Relaxed structures: R-3c AlF3(10-14) on Fddd Sc2Te3(001)

3 cells of AlF3(10-14) on 2 of Sc2Te3(001), with [3-2-1-1] along [100]; the film is strained by −0.5% and −2.6% in the plane and +0.0% along its normal. The learned potential PET-MAD placed the film on the substrate, for up to three pairs of terminations. DFT then relaxed up to 6 Å on each side of the interface, with the rest of the substrate held and the rest of the film rigid, and the same atoms of each slab alone.

The interface (48 Al, 144 F, 32 Sc and 48 Te atoms), relaxed in r2SCAN+rVV10:
272
Lattice="-4.7678 6.7459 0 -9.5447 -6.7459 0 0 0 57.6" pbc="T T F"
Te -9.681 -1.777 6.593
Te -2.524 -1.777 6.593
Te -11.783 1.778 6.598
Te -4.627 1.778 6.598
Sc -11.927 -3.367 7.143
Sc -4.771 -3.367 7.143
Sc -8.351 -3.371 8.641
Sc -10.735 0.004 8.64
Sc -3.579 0.004 8.64
Sc -5.963 3.374 8.641
Te -13.184 -1.579 8.848
Te -6.028 -1.579 8.848
Te -8.289 1.582 8.848
Te -1.132 1.582 8.848
Te -7.147 -5.038 10.764
Sc -11.928 -3.37 10.834
Sc -4.771 -3.37 10.834
Te -9.549 -1.707 10.765
Te -4.759 1.708 10.764
Te -7.16 5.039 10.765
Te -5.963 -1.687 12.842
Te -8.349 1.687 12.842
Te -1.193 1.687 12.842
Te -3.575 5.059 12.842
Sc -8.351 -3.373 12.871
Sc -5.962 3.373 12.871
Sc -4.772 -3.373 14.89
Te -9.56 -1.661 14.899
Te -2.404 -1.661 14.899
Sc -7.156 0 14.909
Sc 0 0 14.909
Te -11.909 1.661 14.899
Te -4.752 1.661 14.899
Sc -2.384 3.373 14.89
Sc -8.351 -3.373 16.928
Sc -5.962 3.373 16.928
Te -5.965 -1.685 16.957
Te -8.348 1.685 16.957
Te -1.192 1.685 16.957
Te -3.576 5.061 16.957
Te -7.159 -5.058 19.023
Te -9.542 -1.688 19.023
Te -4.771 1.688 19.023
Te -7.154 5.058 19.023
Sc -7.156 0 19.052
Sc 0 0 19.052
Sc -8.351 -3.373 21.071
Te -5.947 -1.711 21.081
Sc -10.734 0 21.09
Sc -3.578 0 21.09
Te -8.366 1.711 21.081
Te -1.21 1.712 21.081
Sc -5.962 3.373 21.071
Te -3.558 5.034 21.081
Te -9.543 -1.686 23.138
Te -2.387 -1.686 23.138
Sc -7.156 0 23.11
Sc 0 0 23.11
Te -11.925 1.686 23.138
Te -4.769 1.686 23.138
Sc -10.735 0.007 25.176
Sc -3.586 -0.018 25.232
Te -1.179 1.623 25.234
Te -8.381 1.77 25.208
Te -3.554 5.004 25.161
Te -6.01 -1.643 25.267
Te -9.51 -1.738 27.088
Te -7.177 -5.063 27.197
Sc -4.747 6.602 27.238
Sc -4.821 -3.338 27.347
Te -2.44 -1.712 27.315
Sc -7.2 0.141 27.251
Te -4.686 1.608 27.32
Sc -2.408 3.321 27.259
Sc -10.772 -0.128 29.041
Te -10.474 -5.005 29.164
Te -6.155 -1.56 29.237
Te -3.557 4.947 29.361
Te -8.5 1.705 29.515
Sc -3.36 -0.121 29.667
F -9.963 -1.654 30.402
F -4.729 1.494 30.389
F -6.461 5.448 30.362
F -11.435 0.903 30.786
F -3.917 -1.782 31.101
F -2.564 0.814 31.469
F -5.928 3.331 31.656
F -5.965 -3.494 31.761
Al -5.614 5.077 31.808
Al -10.527 -5.19 31.898
F -10.947 -3.423 31.948
Al -5.479 -1.774 31.881
F -0.171 -0.044 31.907
Al -10.234 1.556 31.881
Al -5.37 1.694 31.957
Al -10.332 -1.755 32.057
F -9.637 -0.105 32.203
F -5.206 -0.025 32.16
F -8.936 -4.658 32.787
F -7.053 -1.447 32.791
F -11.787 -1.252 32.86
F -8.88 2.114 32.911
F -2.163 -1.357 32.962
F -4.042 2.173 32.965
F -4.538 4.676 33.241
F -11.305 1.354 33.345
F -6.552 1.518 33.279
F -9.351 -2.152 33.44
F -4.638 -2.059 33.485
F -1.632 1.374 33.592
Al -7.978 -4.955 34.324
F -7.376 -3.29 34.41
Al -12.742 -1.577 34.373
Al -7.894 -1.602 34.386
Al -3.179 -1.579 34.419
F -13.301 0.101 34.364
F -8.41 0.099 34.373
F -3.712 0.118 34.405
Al -7.939 1.816 34.398
F -2.592 3.503 34.441
Al -3.124 1.798 34.468
F -7.374 3.492 34.464
F -9.39 -4.503 35.373
F -11.292 -1.118 35.378
F -6.465 -1.133 35.362
F -1.739 -1.102 35.408
F -9.37 2.241 35.391
F -4.598 2.256 35.398
F -4.098 -1.864 35.944
F -8.879 -1.849 35.895
F -11.762 1.501 35.868
F -6.965 1.487 35.878
F -4.151 4.877 35.861
F -2.255 1.495 35.989
Al -10.327 -4.787 36.897
F -10.885 -3.101 36.893
F -6.114 -3.101 36.893
Al -10.327 -1.413 36.897
Al -5.556 -1.413 36.897
F -9.766 0.274 36.893
F -4.995 0.274 36.893
F -0.224 0.274 36.893
Al -10.324 1.959 36.897
Al -5.553 1.959 36.897
F -6.111 3.644 36.893
Al -5.553 5.333 36.897
F -8.886 -4.346 37.884
F -11.768 -0.97 37.889
F -6.997 -0.97 37.889
F -2.226 -0.97 37.889
F -8.883 2.4 37.884
F -4.112 2.4 37.884
F -9.38 -1.715 38.402
F -4.609 -1.715 38.402
F -11.266 1.659 38.403
F -6.495 1.659 38.403
F -1.724 1.659 38.403
F -4.606 5.031 38.402
Al -7.943 -4.647 39.391
F -12.153 -2.96 39.388
F -7.382 -2.96 39.388
Al -12.711 -1.275 39.392
Al -7.94 -1.275 39.392
Al -3.169 -1.275 39.392
F -13.269 0.41 39.388
F -8.498 0.41 39.388
F -3.728 0.41 39.388
Al -7.94 2.099 39.391
Al -3.169 2.099 39.391
F -7.379 3.786 39.388
F -9.384 -4.204 40.384
F -11.27 -0.834 40.379
F -6.499 -0.834 40.379
F -1.728 -0.834 40.379
F -9.381 2.542 40.384
F -4.61 2.542 40.384
F -8.882 -1.575 40.897
F -4.111 -1.574 40.897
F -11.763 1.797 40.896
F -6.993 1.797 40.896
F -2.222 1.797 40.896
F -4.108 5.171 40.897
F -9.769 -6.194 41.883
Al -10.327 -4.509 41.886
F -10.885 -2.823 41.882
F -6.114 -2.824 41.882
Al -10.327 -1.135 41.886
Al -5.556 -1.135 41.886
F -9.766 0.552 41.883
F -4.995 0.552 41.883
Al -10.324 2.237 41.886
Al -5.553 2.237 41.886
F -6.111 3.922 41.882
Al -5.553 5.611 41.886
F -8.886 -4.068 42.873
F -11.768 -0.692 42.878
F -6.997 -0.692 42.878
F -2.226 -0.692 42.878
F -8.883 2.678 42.873
F -4.112 2.678 42.873
F -9.379 -1.437 43.391
F -4.609 -1.437 43.391
F -11.266 1.938 43.392
F -6.495 1.937 43.392
F -1.724 1.938 43.392
F -4.605 5.309 43.391
Al -7.943 -4.369 44.38
F -12.153 -2.682 44.377
F -7.382 -2.682 44.377
Al -12.71 -0.997 44.381
Al -7.94 -0.997 44.381
Al -3.169 -0.997 44.381
F -13.269 0.688 44.377
F -8.498 0.688 44.377
F -3.727 0.688 44.377
Al -7.94 2.377 44.38
Al -3.169 2.377 44.38
F -7.379 4.064 44.377
F -9.414 -3.918 45.331
F -9.41 2.828 45.331
F -4.64 2.828 45.331
F -11.267 -0.531 45.384
F -6.496 -0.531 45.384
F -1.726 -0.531 45.384
F -7.02 -4.661 45.903
F -8.866 -1.297 45.909
F -4.095 -1.297 45.909
F -7.017 2.085 45.903
F -2.246 2.085 45.903
F -4.092 5.449 45.909
F -9.747 -5.888 46.868
Al -10.342 -4.202 46.863
F -10.888 -2.506 46.868
F -6.117 -2.506 46.868
Al -10.302 -0.831 46.893
Al -5.532 -0.831 46.893
F -9.744 0.858 46.868
F -4.973 0.858 46.868
Al -10.339 2.543 46.863
Al -5.568 2.543 46.863
F -6.114 4.239 46.868
Al -5.529 5.915 46.893
F -8.883 -3.684 47.754
F -8.88 3.062 47.754
F -4.109 3.062 47.754
F -11.679 -0.337 47.924
F -6.908 -0.337 47.924
F -2.138 -0.337 47.924
F -6.443 -4.475 48.429
F -9.372 -1.094 48.444
F -4.601 -1.094 48.444
F -6.44 2.271 48.429
F -1.669 2.271 48.429
F -4.598 5.652 48.444
F -12.025 -2.342 49.238
F -7.255 -2.342 49.238
F -7.252 4.404 49.238
F -8.387 -5.689 49.263
Al -7.981 -3.965 49.251
F -8.384 1.057 49.263
F -3.613 1.057 49.263
Al -7.978 2.781 49.251
Al -3.207 2.781 49.251
Al -12.683 -0.676 49.382
Al -7.912 -0.676 49.382
Al -3.142 -0.676 49.382
F -8.973 -3.589 50.531
F -8.97 3.157 50.531
F -4.199 3.157 50.531
F -12.495 -0.578 51.018
F -7.725 -0.578 51.018
F -2.954 -0.578 51.018

The strained slab of R-3c AlF3(10-14) alone (48 Al and 144 F atoms), relaxed in r2SCAN+rVV10:
192
Lattice="-4.7678 6.7459 0 -9.5447 -6.7459 0 0 0 34.56" pbc="T T F"
F -9.498 -2.097 7.162
F -6.472 1.263 7.193
F -1.767 1.251 7.233
F -4.624 4.629 7.23
F -4.565 -2.151 7.275
F -11.381 1.229 7.28
Al -10.431 -5.168 8.59
F -10.926 -3.457 8.641
F -6.16 -3.451 8.618
Al -10.288 -1.784 8.573
Al -5.479 -1.798 8.6
F -9.757 -0.076 8.62
F -4.991 -0.085 8.636
F -0.238 -0.087 8.642
Al -10.44 1.576 8.594
Al -5.649 1.581 8.582
F -6.167 3.288 8.632
Al -5.508 4.949 8.586
F -8.906 -4.684 9.439
F -11.796 -1.301 9.438
F -7.01 -1.315 9.436
F -2.266 -1.31 9.433
F -8.906 2.069 9.43
F -4.131 2.065 9.436
F -9.354 -2.088 10.047
F -4.595 -2.101 10.093
F -11.33 1.277 10.089
F -6.575 1.275 10.055
F -1.794 1.274 10.076
F -4.594 4.642 10.073
Al -7.997 -4.953 11.009
F -7.391 -3.277 11.018
Al -12.707 -1.584 11.004
Al -7.933 -1.582 10.999
Al -3.161 -1.585 11.01
F -13.301 0.095 11.02
F -8.535 0.093 11.011
F -3.76 0.09 11.022
Al -7.998 1.79 11
Al -3.224 1.789 11.008
F -7.389 3.464 11.025
F -2.624 3.465 11.012
F -9.437 -4.496 11.969
F -11.27 -1.123 11.97
F -6.495 -1.127 11.97
F -1.727 -1.119 11.971
F -9.436 2.254 11.966
F -4.667 2.251 11.961
F -8.888 -1.869 12.526
F -4.112 -1.865 12.535
F -11.814 1.505 12.533
F -7.041 1.512 12.527
F -2.272 1.511 12.534
F -4.104 4.885 12.536
Al -10.35 -4.782 13.496
F -10.908 -3.096 13.492
F -6.137 -3.096 13.492
Al -10.35 -1.408 13.496
Al -5.579 -1.408 13.496
F -9.789 0.279 13.493
F -5.018 0.279 13.493
F -0.247 0.279 13.493
Al -10.347 1.964 13.496
Al -5.576 1.964 13.496
F -6.134 3.649 13.492
Al -5.576 5.338 13.496
F -8.909 -4.341 14.483
F -11.791 -0.965 14.488
F -7.02 -0.965 14.488
F -2.249 -0.965 14.488
F -8.906 2.405 14.483
F -4.135 2.405 14.483
F -9.402 -1.71 15.001
F -4.631 -1.71 15.001
F -11.289 1.664 15.002
F -6.518 1.664 15.002
F -1.747 1.664 15.002
F -4.628 5.036 15.001
Al -7.966 -4.642 15.99
F -12.176 -2.955 15.987
F -7.405 -2.955 15.987
Al -12.734 -1.27 15.991
Al -7.963 -1.27 15.991
Al -3.192 -1.27 15.991
F -13.292 0.415 15.987
F -8.521 0.415 15.987
F -3.75 0.415 15.987
Al -7.963 2.104 15.99
Al -3.192 2.104 15.99
F -7.402 3.791 15.987
F -9.407 -4.199 16.983
F -11.293 -0.829 16.978
F -6.522 -0.829 16.978
F -1.751 -0.829 16.978
F -9.404 2.547 16.983
F -4.633 2.547 16.983
F -7.018 -4.944 17.496
F -8.905 -1.57 17.496
F -4.134 -1.57 17.496
F -7.015 1.802 17.496
F -2.244 1.802 17.496
F -4.131 5.176 17.496
F -9.792 -6.189 18.482
Al -10.35 -4.504 18.485
F -10.908 -2.819 18.481
F -6.137 -2.819 18.481
Al -10.35 -1.13 18.485
Al -5.579 -1.13 18.485
F -9.789 0.557 18.482
F -5.018 0.557 18.482
Al -10.347 2.242 18.485
Al -5.576 2.242 18.485
F -6.134 3.927 18.481
Al -5.576 5.616 18.485
F -8.909 -4.063 19.472
F -11.791 -0.687 19.477
F -7.02 -0.687 19.477
F -2.249 -0.687 19.477
F -8.906 2.683 19.472
F -4.135 2.683 19.472
F -9.402 -1.432 19.99
F -4.631 -1.432 19.99
F -11.289 1.942 19.991
F -6.518 1.942 19.991
F -1.747 1.942 19.991
F -4.628 5.314 19.99
Al -7.966 -4.364 20.98
F -12.175 -2.677 20.976
F -7.405 -2.677 20.976
Al -12.733 -0.992 20.98
Al -7.963 -0.992 20.98
Al -3.192 -0.992 20.98
F -13.292 0.693 20.976
F -8.521 0.693 20.976
F -3.75 0.693 20.976
Al -7.963 2.382 20.98
Al -3.192 2.382 20.98
F -7.402 4.069 20.976
F -9.436 -3.913 21.93
F -9.433 2.833 21.93
F -4.662 2.833 21.93
F -11.29 -0.526 21.983
F -6.519 -0.526 21.983
F -1.748 -0.526 21.983
F -7.043 -4.656 22.502
F -8.889 -1.292 22.509
F -4.118 -1.292 22.509
F -7.04 2.09 22.502
F -2.269 2.09 22.502
F -4.115 5.454 22.509
F -9.77 -5.883 23.467
Al -10.365 -4.198 23.462
F -10.911 -2.502 23.467
F -6.14 -2.502 23.467
Al -10.325 -0.827 23.492
Al -5.555 -0.827 23.492
F -9.767 0.863 23.467
F -4.996 0.863 23.467
Al -10.362 2.548 23.462
Al -5.591 2.548 23.462
F -6.137 4.244 23.467
Al -5.551 5.92 23.492
F -8.906 -3.679 24.353
F -8.903 3.066 24.353
F -4.132 3.067 24.353
F -11.702 -0.332 24.523
F -6.931 -0.332 24.523
F -2.16 -0.332 24.523
F -6.466 -4.47 25.028
F -9.395 -1.089 25.043
F -4.624 -1.089 25.043
F -6.463 2.276 25.028
F -1.692 2.276 25.028
F -4.621 5.656 25.043
F -12.048 -2.337 25.837
F -7.277 -2.337 25.837
F -7.274 4.409 25.837
F -8.41 -5.684 25.862
Al -8.004 -3.96 25.85
F -8.407 1.062 25.862
F -3.636 1.062 25.862
Al -8.001 2.786 25.85
Al -3.23 2.786 25.85
Al -12.706 -0.671 25.981
Al -7.935 -0.671 25.981
Al -3.164 -0.671 25.981
F -8.995 -3.584 27.13
F -8.992 3.162 27.13
F -4.222 3.162 27.13
F -12.518 -0.573 27.618
F -7.747 -0.573 27.618
F -2.977 -0.573 27.618

The interface (48 Al, 144 F, 32 Sc and 48 Te atoms), relaxed in r2SCAN+rVV10:
272
Lattice="-4.7678 6.7459 0 -9.5447 -6.7459 0 0 0 57.6" pbc="T T F"
Te -9.681 -1.777 6.715
Te -2.524 -1.777 6.715
Te -11.783 1.778 6.72
Te -4.627 1.778 6.72
Sc -11.927 -3.367 7.265
Sc -4.771 -3.367 7.265
Sc -8.351 -3.371 8.763
Sc -10.735 0.004 8.762
Sc -3.579 0.004 8.762
Sc -5.963 3.374 8.763
Te -13.184 -1.579 8.97
Te -6.028 -1.579 8.97
Te -8.289 1.582 8.97
Te -1.132 1.582 8.97
Te -7.147 -5.038 10.886
Te -9.549 -1.707 10.887
Te -4.759 1.708 10.886
Te -7.16 5.039 10.887
Sc -11.928 -3.37 10.956
Sc -4.771 -3.37 10.956
Sc -8.351 -3.373 12.992
Te -5.963 -1.687 12.964
Te -8.349 1.687 12.964
Te -1.193 1.687 12.964
Sc -5.962 3.373 12.992
Te -3.575 5.059 12.964
Sc -4.772 -3.373 15.012
Te -9.56 -1.661 15.021
Te -2.404 -1.661 15.021
Sc -7.156 0 15.031
Sc 0 0 15.031
Te -11.909 1.661 15.021
Te -4.752 1.661 15.021
Sc -2.384 3.373 15.012
Sc -8.351 -3.373 17.05
Te -5.965 -1.685 17.078
Te -8.348 1.685 17.078
Te -1.192 1.685 17.078
Sc -5.962 3.373 17.05
Te -3.576 5.061 17.078
Te -7.159 -5.058 19.145
Te -9.542 -1.688 19.145
Te -4.771 1.688 19.145
Te -7.154 5.058 19.145
Sc -7.156 0 19.174
Sc 0 0 19.174
Sc -8.351 -3.373 21.193
Te -5.947 -1.711 21.202
Sc -10.734 0 21.212
Sc -3.578 0 21.212
Te -8.366 1.711 21.202
Te -1.21 1.712 21.202
Sc -5.962 3.373 21.193
Te -3.558 5.034 21.202
Sc -7.156 0 23.231
Sc 0 0 23.231
Te -9.543 -1.686 23.26
Te -2.387 -1.686 23.26
Te -11.925 1.686 23.26
Te -4.769 1.686 23.26
Sc -10.73 0.015 25.294
Te -1.175 1.634 25.349
Te -8.378 1.78 25.324
Te -3.551 5.013 25.281
Te -6.007 -1.632 25.388
Sc -3.579 -0.01 25.351
Te -9.506 -1.721 27.211
Te -7.173 -5.046 27.308
Te -2.435 -1.697 27.435
Sc -7.195 0.157 27.369
Te -4.679 1.622 27.434
Sc -2.402 3.336 27.377
Sc -4.743 6.617 27.354
Sc -4.817 -3.322 27.464
Sc -10.768 -0.1 29.159
Te -10.463 -4.985 29.275
Te -6.149 -1.542 29.355
Te -3.549 4.968 29.479
Te -8.495 1.73 29.629
Sc -3.353 -0.096 29.782
F -9.949 -1.613 30.526
F -4.713 1.531 30.504
F -6.452 5.481 30.48
F -11.427 0.94 30.9
F -3.9 -1.761 31.218
F -2.55 0.844 31.581
F -5.91 3.366 31.769
F -5.957 -3.464 31.871
Al -5.593 5.113 31.919
Al -10.516 -5.149 32.008
Al -5.463 -1.746 31.995
F -0.159 -0.001 32.029
Al -10.221 1.589 31.991
F -10.949 -3.386 32.059
Al -5.355 1.725 32.075
Al -10.325 -1.721 32.18
F -9.629 -0.074 32.303
F -5.189 0.003 32.284
F -8.915 -4.645 32.898
F -7.026 -1.401 32.914
F -11.781 -1.209 32.98
F -8.873 2.158 33.024
F -2.144 -1.308 33.062
F -4.026 2.209 33.076
F -6.529 1.536 33.402
F -4.523 4.734 33.36
F -11.295 1.401 33.452
F -9.339 -2.105 33.565
F -4.627 -2.027 33.599
F -1.625 1.407 33.696
Al -7.96 -4.911 34.443
F -7.356 -3.244 34.536
Al -7.877 -1.557 34.506
Al -12.732 -1.528 34.495
Al -3.163 -1.531 34.523
F -13.291 0.149 34.487
F -8.394 0.144 34.496
F -3.709 0.165 34.507
Al -7.92 1.858 34.509
Al -3.112 1.842 34.58
F -7.362 3.537 34.565
F -2.585 3.553 34.557
F -9.377 -4.456 35.483
F -11.276 -1.075 35.489
F -6.444 -1.09 35.474
F -1.724 -1.058 35.52
F -9.348 2.269 35.51
F -4.589 2.305 35.506
F -8.862 -1.819 36.011
F -4.094 -1.812 36.038
F -11.749 1.544 35.988
F -6.954 1.526 35.993
F -4.128 4.919 35.987
F -2.238 1.538 36.098
F -9.755 -6.429 37.006
Al -10.313 -4.744 37.009
F -10.871 -3.058 37.005
F -6.1 -3.058 37.005
Al -10.313 -1.37 37.009
Al -5.542 -1.37 37.009
F -9.752 0.317 37.006
F -4.981 0.317 37.006
Al -10.31 2.002 37.009
Al -5.539 2.002 37.009
F -6.097 3.687 37.005
Al -5.539 5.376 37.009
F -8.872 -4.303 37.996
F -11.754 -0.927 38.001
F -6.983 -0.927 38.001
F -2.212 -0.927 38.001
F -8.869 2.443 37.996
F -4.098 2.443 37.996
F -9.365 -1.672 38.514
F -4.594 -1.672 38.514
F -11.252 1.702 38.515
F -6.481 1.702 38.515
F -1.71 1.702 38.515
F -4.591 5.074 38.514
Al -7.929 -4.604 39.504
F -12.139 -2.917 39.5
F -7.368 -2.917 39.5
Al -12.697 -1.232 39.504
Al -7.926 -1.232 39.504
Al -3.155 -1.232 39.504
F -13.255 0.454 39.5
F -8.484 0.454 39.5
F -3.713 0.453 39.5
Al -7.926 2.142 39.504
Al -3.155 2.142 39.504
F -7.365 3.829 39.5
F -9.37 -4.161 40.496
F -11.256 -0.791 40.491
F -6.485 -0.791 40.491
F -1.714 -0.791 40.491
F -9.367 2.585 40.496
F -4.596 2.585 40.496
F -6.981 -4.906 41.009
F -8.868 -1.531 41.01
F -4.097 -1.531 41.01
F -6.978 1.84 41.009
F -2.208 1.84 41.009
F -4.094 5.214 41.01
F -9.755 -6.151 41.995
Al -10.312 -4.466 41.998
F -10.871 -2.78 41.995
F -6.1 -2.78 41.995
Al -10.313 -1.092 41.998
Al -5.542 -1.092 41.998
F -9.751 0.595 41.995
F -4.981 0.595 41.995
Al -10.309 2.28 41.998
Al -5.539 2.28 41.998
F -6.097 3.965 41.995
Al -5.539 5.654 41.998
F -8.872 -4.025 42.986
F -11.754 -0.649 42.991
F -6.983 -0.649 42.991
F -2.212 -0.649 42.991
F -8.869 2.721 42.986
F -4.098 2.721 42.986
F -9.365 -1.394 43.503
F -4.594 -1.394 43.503
F -11.252 1.98 43.504
F -6.481 1.98 43.504
F -1.71 1.98 43.504
F -4.591 5.352 43.503
Al -7.929 -4.326 44.493
F -12.138 -2.639 44.489
F -7.368 -2.639 44.489
Al -12.696 -0.954 44.493
Al -7.926 -0.954 44.493
Al -3.155 -0.954 44.493
F -13.255 0.731 44.489
F -8.484 0.731 44.489
F -3.713 0.731 44.489
Al -7.926 2.42 44.493
Al -3.155 2.42 44.493
F -7.365 4.107 44.489
F -9.386 -3.861 45.47
F -11.234 -0.491 45.462
F -6.463 -0.491 45.462
F -1.692 -0.491 45.462
F -9.383 2.885 45.47
F -4.612 2.885 45.47
F -7.013 -4.616 46.026
F -8.842 -1.244 46.024
F -4.072 -1.244 46.024
F -7.01 2.13 46.026
F -2.239 2.13 46.026
F -4.069 5.502 46.024
F -9.741 -5.827 46.965
Al -10.342 -4.151 46.992
F -10.889 -2.454 46.965
F -6.118 -2.454 46.965
Al -10.286 -0.777 46.986
Al -5.515 -0.777 46.986
F -9.738 0.919 46.965
F -4.967 0.919 46.965
Al -10.338 2.595 46.992
Al -5.568 2.595 46.992
F -6.115 4.292 46.965
Al -5.512 5.969 46.986
F -11.712 -0.254 47.924
F -6.941 -0.254 47.924
F -2.171 -0.254 47.924
F -8.933 -3.632 47.958
F -8.93 3.114 47.958
F -4.159 3.113 47.958
F -6.48 -4.427 48.558
F -9.385 -1.052 48.553
F -4.614 -1.052 48.553
F -6.477 2.319 48.558
F -1.706 2.319 48.558
F -4.611 5.694 48.553
F -8.532 -5.653 49.333
F -12.131 -2.276 49.336
F -7.36 -2.276 49.336
F -8.53 1.093 49.333
F -3.759 1.093 49.333
F -7.357 4.47 49.336
Al -7.986 -3.955 49.428
Al -12.638 -0.568 49.404
Al -7.867 -0.568 49.404
Al -3.096 -0.568 49.404
Al -7.983 2.791 49.428
Al -3.213 2.791 49.428
F -11.832 -0.258 50.811
F -7.061 -0.258 50.811
F -2.291 -0.258 50.811
F -8.658 -3.691 50.907
F -8.655 3.055 50.907
F -3.885 3.055 50.907

The strained slab of R-3c AlF3(10-14) alone (48 Al and 144 F atoms), relaxed in r2SCAN+rVV10:
192
Lattice="-4.7678 6.7459 0 -9.5447 -6.7459 0 0 0 33.6" pbc="T T F"
F -9.475 -2.034 6.802
F -11.245 1.309 6.846
F -4.543 -2.088 6.894
F -6.487 1.309 6.851
F -1.795 1.292 6.902
F -4.556 4.683 6.873
Al -10.416 -5.117 8.228
Al -10.261 -1.729 8.212
Al -5.453 -1.741 8.227
Al -10.389 1.64 8.218
Al -5.616 1.635 8.214
Al -5.462 5.009 8.214
F -10.898 -3.402 8.272
F -6.135 -3.394 8.262
F -9.732 -0.025 8.281
F -4.957 -0.03 8.256
F -0.19 -0.024 8.254
F -6.121 3.346 8.259
F -8.877 -4.645 9.063
F -11.773 -1.255 9.067
F -6.987 -1.255 9.063
F -2.221 -1.262 9.065
F -8.873 2.126 9.071
F -4.096 2.117 9.065
F -9.324 -2.04 9.678
F -4.566 -2.049 9.717
F -11.305 1.329 9.695
F -6.526 1.339 9.699
F -1.758 1.324 9.72
F -4.562 4.715 9.705
Al -7.965 -4.902 10.635
Al -12.676 -1.526 10.638
Al -7.902 -1.529 10.629
Al -3.129 -1.53 10.639
F -8.498 0.148 10.649
Al -7.957 1.845 10.635
Al -3.193 1.844 10.64
F -7.364 -3.226 10.651
F -13.276 0.149 10.657
F -3.733 0.147 10.66
F -7.353 3.519 10.653
F -2.595 3.523 10.652
F -9.404 -4.434 11.596
F -11.237 -1.066 11.6
F -6.47 -1.064 11.602
F -1.692 -1.06 11.601
F -9.396 2.304 11.597
F -4.629 2.313 11.6
F -8.855 -1.805 12.154
F -4.08 -1.813 12.164
F -11.778 1.561 12.159
F -7.002 1.555 12.153
F -2.245 1.567 12.168
F -4.082 4.935 12.158
F -9.759 -6.411 13.126
Al -10.317 -4.725 13.13
F -10.876 -3.04 13.126
F -6.105 -3.04 13.126
Al -10.317 -1.351 13.13
Al -5.546 -1.351 13.13
F -9.756 0.335 13.126
F -4.985 0.335 13.126
Al -10.314 2.021 13.13
Al -5.543 2.021 13.13
F -6.102 3.706 13.126
Al -5.543 5.394 13.13
F -8.877 -4.284 14.117
F -11.758 -0.908 14.122
F -6.987 -0.908 14.122
F -2.216 -0.908 14.122
F -8.873 2.462 14.117
F -4.103 2.462 14.117
F -9.37 -1.653 14.634
F -4.599 -1.653 14.634
F -11.257 1.721 14.635
F -6.486 1.721 14.635
F -1.715 1.721 14.635
F -4.596 5.093 14.634
Al -7.933 -4.585 15.624
F -12.143 -2.899 15.621
F -7.372 -2.899 15.621
Al -12.701 -1.213 15.624
Al -7.93 -1.213 15.624
Al -3.159 -1.213 15.624
F -13.259 0.472 15.62
F -8.489 0.472 15.62
F -3.718 0.472 15.62
Al -7.93 2.161 15.624
Al -3.16 2.16 15.624
F -7.369 3.847 15.621
F -9.374 -4.142 16.616
F -11.26 -0.772 16.611
F -6.489 -0.772 16.611
F -1.719 -0.772 16.611
F -9.371 2.604 16.616
F -4.6 2.604 16.616
F -6.986 -4.887 17.129
F -8.873 -1.513 17.13
F -4.102 -1.513 17.13
F -6.983 1.859 17.129
F -2.212 1.859 17.129
F -4.099 5.233 17.13
F -9.759 -6.133 18.115
Al -10.317 -4.447 18.119
F -10.876 -2.762 18.115
F -6.105 -2.762 18.115
Al -10.317 -1.073 18.119
Al -5.546 -1.073 18.119
F -9.756 0.613 18.115
F -4.985 0.613 18.115
Al -10.314 2.299 18.119
Al -5.543 2.299 18.119
F -6.102 3.984 18.115
Al -5.543 5.672 18.119
F -8.876 -4.006 19.106
F -11.758 -0.63 19.111
F -6.987 -0.63 19.111
F -2.216 -0.63 19.111
F -8.873 2.74 19.106
F -4.102 2.74 19.106
F -9.37 -1.375 19.624
F -4.599 -1.375 19.624
F -11.256 1.999 19.624
F -6.486 1.999 19.624
F -1.715 1.999 19.624
F -4.596 5.37 19.624
F -8.492 -5.996 20.61
Al -7.933 -4.308 20.613
F -12.143 -2.621 20.61
F -7.372 -2.621 20.61
Al -12.701 -0.935 20.613
Al -7.93 -0.935 20.613
Al -3.159 -0.935 20.613
F -8.489 0.75 20.61
F -3.718 0.75 20.61
Al -7.93 2.438 20.613
Al -3.159 2.438 20.613
F -7.369 4.125 20.61
F -9.391 -3.842 21.59
F -11.238 -0.473 21.582
F -6.468 -0.473 21.582
F -1.697 -0.473 21.582
F -9.388 2.903 21.59
F -4.617 2.903 21.59
F -7.017 -4.598 22.147
F -8.847 -1.225 22.145
F -4.076 -1.225 22.145
F -7.014 2.148 22.147
F -2.244 2.148 22.147
F -4.073 5.521 22.145
F -9.745 -5.808 23.085
Al -10.346 -4.132 23.112
F -10.894 -2.436 23.085
F -6.123 -2.436 23.085
Al -10.291 -0.759 23.106
Al -5.52 -0.758 23.106
F -9.742 0.938 23.085
F -4.971 0.938 23.085
Al -10.343 2.614 23.112
Al -5.572 2.614 23.112
F -6.12 4.31 23.085
Al -5.517 5.987 23.106
F -11.717 -0.236 24.044
F -6.946 -0.235 24.044
F -2.175 -0.235 24.044
F -8.938 -3.614 24.078
F -8.934 3.132 24.078
F -4.164 3.132 24.078
F -6.485 -4.408 24.679
F -9.39 -1.033 24.673
F -4.619 -1.033 24.673
F -6.482 2.338 24.679
F -1.711 2.338 24.679
F -4.616 5.713 24.673
F -8.537 -5.634 25.454
Al -7.991 -3.936 25.548
F -12.136 -2.258 25.456
F -7.365 -2.258 25.456
Al -12.642 -0.55 25.525
Al -7.872 -0.55 25.525
Al -3.101 -0.549 25.525
F -8.534 1.112 25.454
F -3.763 1.111 25.454
Al -7.988 2.81 25.548
Al -3.217 2.81 25.548
F -7.362 4.488 25.456
F -11.837 -0.24 26.931
F -7.066 -0.239 26.931
F -2.295 -0.239 26.931
F -8.663 -3.673 27.027
F -8.66 3.073 27.027
F -3.889 3.073 27.027
